Relaxed structures: ZnGa2O4

One point defect at a time was put into ZnGa2O4: Zn vacancy; Ga-on-Zn antisite; Ga vacancy (4-fold site). The perfect cell has 28 atoms. Its lattice was held, and the atoms relaxed.

A neutral Zn vacancy in ZnGa2O4 (Imma), 28-atom cell, spin-polarized, relaxed in r2SCAN:
{"group": "P2/m", "cell": {"a": 5.811, "b": 5.934, "c": 8.329, "beta": 90.0}, "sites": [["Ga", "2m", 0.2488, 0, 0.6173], ["Ga", "2n", 0.2358, 0.5, 0.8819], ["Ga", "4o", 0.2632, 0.2449, 0.2435], ["O", "2m", 0.0195, 0, 0.2548], ["O", "2m", 0.4829, 0, 0.263], ["O", "2n", 0.0242, 0.5, 0.2531], ["O", "2n", 0.4908, 0.5, 0.2432], ["O", "4o", 0.2328, 0.2465, 0.012], ["O", "4o", 0.2504, 0.2601, 0.4872], ["Zn", "1a", 0, 0, 0], ["Zn", "1f", 0, 0.5, 0.5], ["Zn", "1h", 0.5, 0.5, 0.5]]}

A neutral Zn vacancy in ZnGa2O4 (Imma), 28-atom cell, spin-polarized, relaxed in PBEsol:
{"group": "P2/m", "cell": {"a": 5.815, "b": 5.946, "c": 8.341, "beta": 90.0}, "sites": [["Ga", "2m", 0.248, 0, 0.6163], ["Ga", "2n", 0.2353, 0.5, 0.8838], ["Ga", "4o", 0.2645, 0.2453, 0.2426], ["O", "2m", 0.0199, 0, 0.2545], ["O", "2m", 0.4839, 0, 0.2632], ["O", "2n", 0.0242, 0.5, 0.254], ["O", "2n", 0.4923, 0.5, 0.2444], ["O", "4o", 0.2344, 0.2453, 0.0121], ["O", "4o", 0.2502, 0.2607, 0.4865], ["Zn", "1a", 0, 0, 0], ["Zn", "1f", 0, 0.5, 0.5], ["Zn", "1h", 0.5, 0.5, 0.5]]}

A neutral Zn vacancy in ZnGa2O4 (Imma), 28-atom cell, spin-polarized, relaxed in r2SCAN+rVV10:
{"group": "P2/m", "cell": {"a": 5.792, "b": 5.922, "c": 8.309, "beta": 90.0}, "sites": [["Ga", "2m", 0.2484, 0, 0.6175], ["Ga", "2n", 0.2358, 0.5, 0.882], ["Ga", "4o", 0.2639, 0.2449, 0.2431], ["O", "2m", 0.02, 0, 0.2546], ["O", "2m", 0.4838, 0, 0.2621], ["O", "2n", 0.0246, 0.5, 0.2532], ["O", "2n", 0.4913, 0.5, 0.2437], ["O", "4o", 0.2338, 0.2458, 0.0115], ["O", "4o", 0.2504, 0.26, 0.4871], ["Zn", "1a", 0, 0, 0], ["Zn", "1f", 0, 0.5, 0.5], ["Zn", "1h", 0.5, 0.5, 0.5]]}

A neutral Ga-on-Zn antisite in ZnGa2O4 (Imma), 28-atom cell, relaxed in r2SCAN:
{"group": "P2/m", "cell": {"a": 5.811, "b": 5.934, "c": 8.329, "beta": 90.0}, "sites": [["Ga", "1d", 0.5, 0, 0], ["Ga", "2m", 0.2486, 0, 0.6181], ["Ga", "2n", 0.2553, 0.5, 0.8818], ["Ga", "4o", 0.247, 0.2506, 0.252], ["O", "2m", 0.017, 0, 0.2493], ["O", "2m", 0.4879, 0, 0.2406], ["O", "2n", 0.0157, 0.5, 0.2442], ["O", "2n", 0.4798, 0.5, 0.2487], ["O", "4o", 0.2504, 0.2537, 0.4861], ["O", "4o", 0.2603, 0.2373, 0.0118], ["Zn", "1a", 0, 0, 0], ["Zn", "1f", 0, 0.5, 0.5], ["Zn", "1h", 0.5, 0.5, 0.5]]}

A neutral Ga-on-Zn antisite in ZnGa2O4 (Imma), 28-atom cell, relaxed in PBEsol:
{"group": "P2/m", "cell": {"a": 5.815, "b": 5.946, "c": 8.341, "beta": 90.0}, "sites": [["Ga", "1d", 0.5, 0, 0], ["Ga", "2m", 0.2486, 0, 0.6176], ["Ga", "2n", 0.2554, 0.5, 0.882], ["Ga", "4o", 0.2468, 0.2506, 0.2521], ["O", "2m", 0.0166, 0, 0.2489], ["O", "2m", 0.4877, 0, 0.2408], ["O", "2n", 0.0154, 0.5, 0.2448], ["O", "2n", 0.4798, 0.5, 0.2492], ["O", "4o", 0.2504, 0.2547, 0.4864], ["O", "4o", 0.2597, 0.2371, 0.0118], ["Zn", "1a", 0, 0, 0], ["Zn", "1f", 0, 0.5, 0.5], ["Zn", "1h", 0.5, 0.5, 0.5]]}

A neutral Ga-on-Zn antisite in ZnGa2O4 (Imma), 28-atom cell, relaxed in r2SCAN+rVV10:
{"group": "P2/m", "cell": {"a": 5.792, "b": 5.922, "c": 8.309, "beta": 90.0}, "sites": [["Ga", "1d", 0.5, 0, 0], ["Ga", "2m", 0.2487, 0, 0.6182], ["Ga", "2n", 0.2552, 0.5, 0.8819], ["Ga", "4o", 0.247, 0.2506, 0.2521], ["O", "2m", 0.0169, 0, 0.2492], ["O", "2m", 0.4879, 0, 0.2406], ["O", "2n", 0.0156, 0.5, 0.2444], ["O", "2n", 0.4799, 0.5, 0.2488], ["O", "4o", 0.2505, 0.2537, 0.4863], ["O", "4o", 0.2602, 0.2374, 0.0117], ["Zn", "1a", 0, 0, 0], ["Zn", "1f", 0, 0.5, 0.5], ["Zn", "1h", 0.5, 0.5, 0.5]]}

A neutral Ga vacancy (4-fold site) in ZnGa2O4 (Imma), 28-atom cell, spin-polarized, relaxed in r2SCAN:
27
Lattice="-5.8109 0 0 0 -5.9339 0 0 0 8.3286" pbc="T T T"
O 0 -2.877 1.988
O 0 -0.09 1.988
Zn -4.369 -1.483 2.105
Zn -1.442 -1.483 2.105
O -2.905 -2.747 2.266
O -2.905 -0.22 2.266
Ga 0 -4.45 3.012
O -4.259 -4.45 4.113
O -1.552 -4.45 4.113
Ga -2.905 -2.952 4.188
O -4.271 -1.483 4.235
O -1.539 -1.483 4.235
Ga -2.905 -0.015 4.188
Ga 0 -1.483 5.262
O -2.905 -5.885 6.158
O -2.905 -3.016 6.158
O 0 -5.907 6.302
Zn -4.37 -4.45 6.254
Zn -1.441 -4.45 6.254
O 0 -2.994 6.302
Ga -2.905 -1.483 7.243
O -4.637 -4.45 8.274
O -1.174 -4.45 8.274
Ga 0 -2.93 8.289
O -4.461 -1.483 8.299
O -1.35 -1.483 8.299
Ga 0 -0.037 8.289

A neutral Ga vacancy (4-fold site) in ZnGa2O4 (Imma), 28-atom cell, spin-polarized, relaxed in PBEsol:
27
Lattice="-5.8152 0 0 0 -5.9461 0 0 0 8.3406" pbc="T T T"
O 0 -2.889 1.989
O 0 -0.084 1.989
Zn -4.362 -1.487 2.101
Zn -1.453 -1.487 2.101
O -2.908 -2.771 2.273
O -2.908 -0.202 2.273
Ga 0 -4.46 3.027
O -4.268 -4.46 4.145
O -1.547 -4.46 4.145
Ga -2.908 -2.956 4.187
O -4.281 -1.487 4.234
O -1.534 -1.487 4.234
Ga -2.908 -0.018 4.187
Ga 0 -1.487 5.274
O -2.908 -5.899 6.159
O -2.908 -3.02 6.159
O 0 -5.911 6.31
Zn -4.368 -4.46 6.268
Zn -1.448 -4.46 6.268
O 0 -3.008 6.31
Ga -2.908 -1.487 7.259
O -4.601 -4.46 8.259
O -1.214 -4.46 8.259
Ga 0 -2.959 8.31
O -4.468 -1.487 8.317
O -1.348 -1.487 8.317
Ga 0 -0.014 8.31

A neutral Ga vacancy (4-fold site) in ZnGa2O4 (Imma), 28-atom cell, spin-polarized, relaxed in r2SCAN+rVV10:
27
Lattice="-5.7921 0 0 0 -5.9223 0 0 0 8.3088" pbc="T T T"
O 0 -2.87 1.985
O 0 -0.091 1.985
Zn -4.351 -1.481 2.097
Zn -1.441 -1.481 2.097
O -2.896 -2.752 2.251
O -2.896 -0.209 2.251
Ga 0 -4.442 3.005
O -4.247 -4.442 4.106
O -1.545 -4.442 4.106
Ga -2.896 -2.948 4.175
O -4.257 -1.481 4.221
O -1.535 -1.481 4.221
Ga -2.896 -0.013 4.175
Ga 0 -1.481 5.249
O -2.896 -5.874 6.142
O -2.896 -3.01 6.142
Zn -4.354 -4.442 6.242
Zn -1.438 -4.442 6.242
O 0 -5.894 6.288
O 0 -2.989 6.288
Ga -2.896 -1.481 7.226
O -4.614 -4.442 8.263
O -1.178 -4.442 8.263
Ga 0 -2.926 8.272
O -4.446 -1.481 8.281
O -1.346 -1.481 8.281
Ga 0 -0.035 8.272
